Relaxed surfaces of LiZn2GaSe4 (I-42m)

Miller indices refer to the conventional cell with roughly a = 5.8 Å, c = 11.3 Å. A slab's termination, or an adsorbate's site, needn't be the most stable one. Unless it was free, the lattice is the bulk crystal's, which may come from another functional.

A (110) slab (5 Ga, 5 Li, 20 Se and 10 Zn atoms), relaxed in r2SCAN+rVV10 with the first 16 atoms held:
40
Lattice="6.8571 0 0 -2.1043 6.5262 0 0 0 32.2744" pbc="T T F"
Li 0 0 13.134
Se 2.336 0.856 13.134
Ga 2.376 3.263 13.134
Se 4.654 4.04 13.134
Se 1.258 4.078 15.103
Zn 3.429 0 15.153
Se 5.738 0.815 15.202
Zn -1.052 3.263 15.153
Ga 0 0 17.171
Se 2.278 0.777 17.171
Li 2.376 3.263 17.171
Se 4.712 4.12 17.171
Se 5.738 0.815 19.14
Zn 3.429 0 19.189
Zn -1.052 3.263 19.189
Se 1.258 4.078 19.238
Se 1.297 4.049 6.679
Se 5.808 0.764 7.064
Zn -0.659 3.136 7.545
Zn 1.566 6.191 7.545
Li 2.312 3.31 8.862
Se 2.289 0.815 9.133
Se 4.68 4.097 9.133
Ga -2.08 6.508 9.062
Se 5.761 0.798 11.055
Zn -1.04 3.248 11.143
Se 1.278 4.063 11.129
Zn 1.342 6.519 11.143
Se 2.354 0.853 21.223
Ga 2.379 3.262 21.204
Se 4.664 4.024 21.223
Li -2.101 6.524 21.19
Se 1.249 4.084 23.161
Zn 3.414 0.012 23.287
Se 5.744 0.811 23.297
Zn 5.789 3.273 23.287
Ga -1.728 6.252 24.78
Li 2.505 3.17 25.081
Se 2.389 0.686 25.386
Se 4.833 4.042 25.386

A (102) slab (9 Ga, 9 Li, 36 Se and 18 Zn atoms), relaxed in r2SCAN+rVV10 with the first 24 atoms held:
72
Lattice="5.7088 0 0 0 15.9141 0 0 0 30.018" pbc="T T F"
Se 1.392 1.729 13.044
Zn 0 3.744 13.021
Se 1.462 5.71 13.046
Li 0 7.723 13.021
Se 1.462 9.736 12.995
Zn 0 11.701 13.021
Se 1.392 13.716 12.998
Ga 0 15.68 13.021
Zn 2.854 1.696 15.009
Se 4.247 3.712 14.986
Ga 2.854 5.675 15.009
Se 4.247 7.638 15.032
Zn 2.854 9.653 15.009
Se 4.316 11.619 15.034
Li 2.854 13.632 15.009
Se 4.316 15.645 14.984
Se 1.462 1.614 17.023
Li 0 3.627 16.997
Se 1.462 5.64 16.972
Zn 0 7.605 16.997
Se 1.392 9.621 16.974
Ga 0 11.584 16.997
Se 1.392 13.547 17.02
Zn 0 15.562 16.997
Se 4.201 11.887 6.726
Se 4.534 7.98 6.792
Se 4.471 3.799 6.949
Se 4.342 15.776 6.988
Li 3.155 5.955 7.167
Zn 3.263 9.792 7.504
Zn 3.234 1.922 7.627
Ga 3.22 13.783 7.562
Li 5.664 11.75 8.833
Zn 5.619 7.791 8.899
Ga 5.699 3.924 8.972
Se 1.426 5.839 9.017
Zn 0.035 15.812 9.027
Se 1.384 1.902 9.109
Se 1.452 9.78 9.081
Se 1.431 13.792 9.077
Se 4.346 3.847 10.986
Zn 2.848 5.805 11.016
Se 4.268 7.805 10.993
Ga 2.851 9.748 11.034
Se 4.282 11.712 11.01
Se 4.322 15.696 11.041
Li 2.892 1.835 11.091
Zn 2.884 13.706 11.089
Li 2.892 9.515 18.927
Zn 2.884 13.557 18.929
Ga 2.851 1.602 18.984
Se 4.268 3.545 19.025
Zn 2.848 5.545 19.002
Se 4.346 7.502 19.032
Se 4.322 11.567 18.977
Se 4.282 15.552 19.008
Se 1.452 1.57 20.937
Se 1.384 9.448 20.909
Se 1.431 13.471 20.941
Se 1.426 5.51 21.001
Ga 5.699 7.426 21.046
Zn 0.035 11.451 20.991
Zn 5.619 3.559 21.119
Li 5.664 15.513 21.185
Zn 3.234 9.428 22.391
Zn 3.263 1.558 22.514
Ga 3.22 13.481 22.456
Li 3.155 5.394 22.851
Se 4.342 11.488 23.03
Se 4.471 7.55 23.069
Se 4.534 3.369 23.226
Se 4.201 15.376 23.292
